Relaxed structures: P6/mmm ThNi2(10-11) on F-43m SiC(110)

4 cells of ThNi2(10-11) on 6 of SiC(110), with [11-2-3] along [1-1-2]; the film is strained by +0.1% and −4.2% in the plane and +3.4% along its normal. The learned potential PET-MAD placed the film on the substrate, for up to three pairs of terminations. DFT then relaxed up to 6 Å on each side of the interface, with the rest of the substrate held and the rest of the film rigid, and the same atoms of each slab alone.

The strained slab of P6/mmm ThNi2(10-11) alone (40 Ni and 20 Th atoms), relaxed in r2SCAN+rVV10:
60
Lattice="3.0762 4.3503 0 -12.3046 8.7007 0 0 0 24" pbc="T T F"
Th -1.625 4.149 6.69
Th -5.466 5.241 6.696
Ni 0.727 5.395 6.743
Ni -3.113 6.485 6.741
Ni -6.956 7.579 6.739
Ni -10.804 8.664 6.747
Th -6.233 10.682 6.696
Th -10.083 11.766 6.693
Ni -0.115 1.66 7.123
Ni -0.88 7.098 7.122
Ni -4.721 8.187 7.125
Ni -8.568 9.276 7.123
Ni 0.194 3.425 8.709
Ni -3.649 4.51 8.712
Ni -7.496 5.598 8.716
Ni -8.265 11.04 8.711
Th -2.234 1.815 9.378
Th -3.002 7.253 9.378
Th -6.849 8.34 9.376
Th -10.694 9.431 9.379
Ni 2.29 3.53 9.808
Ni -1.552 4.616 9.809
Ni -5.397 5.703 9.809
Ni -9.245 6.792 9.809
Ni -0.521 0.758 11.554
Ni -1.29 6.196 11.554
Ni -5.135 7.284 11.554
Ni -8.98 8.372 11.554
Th 0.16 3.591 12.006
Th -3.685 4.679 12.006
Th -7.53 5.766 12.006
Th -8.299 11.204 12.006
Ni -2.234 2.076 12.457
Ni -3.003 7.514 12.457
Ni -6.848 8.601 12.457
Ni -10.693 9.689 12.457
Ni -1.995 3.631 14.207
Ni -5.84 4.718 14.207
Ni -6.609 10.156 14.207
Ni -10.454 11.244 14.207
Th -0.535 0.993 14.554
Th -1.304 6.43 14.554
Th -5.149 7.518 14.554
Th -8.995 8.606 14.554
Ni 0.115 3.784 15.246
Ni -3.731 4.871 15.246
Ni -7.576 5.959 15.246
Ni -8.345 11.397 15.246
Ni 0.431 5.548 16.805
Ni -3.414 6.636 16.805
Ni -7.259 7.723 16.805
Ni -11.104 8.811 16.805
Ni -0.423 1.756 17.244
Ni -1.192 7.194 17.244
Ni -5.038 8.282 17.244
Ni -8.883 9.369 17.244
Th 1.935 3.047 17.26
Th -1.911 4.135 17.26
Th -5.756 5.223 17.26
Th -6.525 10.661 17.26
